Relaxed surfaces of Ho2IrGa3 (Cm)

Miller indices refer to the conventional cell with roughly a = 10.4 Å, b = 4.3 Å, c = 7.0 Å, beta = 131.0°. A slab's termination, or an adsorbate's site, needn't be the most stable one. Unless it was free, the lattice is the bulk crystal's, which may come from another functional.

A (20-1) slab (9 Ga, 6 Ho and 3 Ir atoms), relaxed in r2SCAN with the first 6 atoms held:
18
Lattice="4.2531 0 0 -2.1266 5.3125 0 0 0 28.6055" pbc="T T F"
Ho 0 2.794 12.801
Ga 2.127 4.889 13.004
Ga 2.127 0.775 13.721
Ir 2.127 2.976 14.962
Ga 0 4.099 15.726
Ho 0 1.014 15.805
Ho 2.127 2.368 7.878
Ga 0 4.397 7.859
Ga 0 0.237 8.54
Ir 0 2.444 9.835
Ga 2.127 3.59 10.648
Ho 2.127 0.512 10.676
Ho 2.127 3.3 17.902
Ga 2.127 0.108 18.164
Ga 0 1.327 18.854
Ir 0 3.508 20.093
Ga 2.127 4.619 20.807
Ho 2.127 1.572 20.93

A (001) slab (9 Ga, 6 Ho and 3 Ir atoms), relaxed in r2SCAN with the first 6 atoms held:
18
Lattice="4.2531 0 0 -2.1266 5.156 0 0 0 29.1644" pbc="T T F"
Ga 2.127 2.533 12.989
Ho 0 4.63 12.957
Ga 0 1.701 14.111
Ga 2.127 4.332 15.166
Ho 2.127 1.293 16.176
Ir 0 3.461 16.208
Ga 0 3.017 7.896
Ho 2.127 5.035 7.996
Ga 2.127 2.032 8.743
Ga 0 4.886 9.992
Ir 2.127 3.896 10.769
Ho 0 1.79 10.962
Ho 2.127 4.377 18.154
Ga 0 2.304 18.468
Ga 2.127 1.064 19.234
Ir 2.127 3.172 20.573
Ga 0 4.316 21.067
Ho 0 1.335 21.362

A (11-2) slab (15 Ga, 10 Ho and 5 Ir atoms), relaxed in r2SCAN with the first 8 atoms held:
30
Lattice="5.5774 0 0 1.949 8.07 0 0 0 26.8433" pbc="T T F"
Ga 1.531 1.27 11.446
Ir 3.2 4.597 12.822
Ho 4.607 7.23 13.233
Ga 5.529 0.76 13.374
Ga 3.194 2.178 13.54
Ho 5.962 3.716 13.544
Ga 1.858 6.37 14.022
Ir 1.578 1.626 15.397
Ir 4.535 2.615 8.125
Ga 3.147 6.802 8.094
Ho 5.761 5.297 8.224
Ho 1.776 1.648 8.335
Ga 4.677 0.187 8.379
Ga 2.995 4.441 8.837
Ir 4.846 7.585 10.076
Ho 4.278 2.199 10.713
Ga 1.514 3.756 10.786
Ga 4.805 5.223 11.023
Ho 1.997 6.696 10.983
Ho 2.994 4.223 15.768
Ga 5.881 5.852 15.989
Ho 4.335 0.745 16.077
Ga 3.482 7.255 16.09
Ga 5.786 3.406 16.629
Ir 1.932 6.761 17.972
Ho 1.316 1.254 18.394
Ga 4.081 2.786 18.537
Ga 1.862 4.378 18.63
Ho 4.594 5.821 18.683
Ga 4.081 0.297 19.12

A (10-1) slab (12 Ga, 8 Ho and 4 Ir atoms), relaxed in r2SCAN with the first 10 atoms held:
24
Lattice="4.2531 0 0 0 7.7589 0 0 0 29.3097" pbc="T T F"
Ga 2.127 5.822 12.514
Ir 0 4.474 12.684
Ga 0 2.003 13.209
Ga 2.127 0.63 13.463
Ho 2.127 3.559 14.613
Ho 0 6.682 14.696
Ga 0 1.837 16.028
Ir 2.127 0.489 16.197
Ga 2.127 5.777 16.722
Ga 0 4.403 16.976
Ho 0 7.276 7.866
Ga 0 2.127 9.15
Ir 2.127 0.638 9.23
Ga 2.127 5.906 9.628
Ga 0 4.63 9.911
Ho 2.127 2.998 11.119
Ho 0 7.493 11.14
Ho 2.127 2.705 18.17
Ho 0 7.285 18.213
Ga 2.127 5.657 19.528
Ir 0 4.206 19.735
Ga 2.127 0.442 20.235
Ga 0 1.737 20.318
Ho 2.127 3.504 21.435
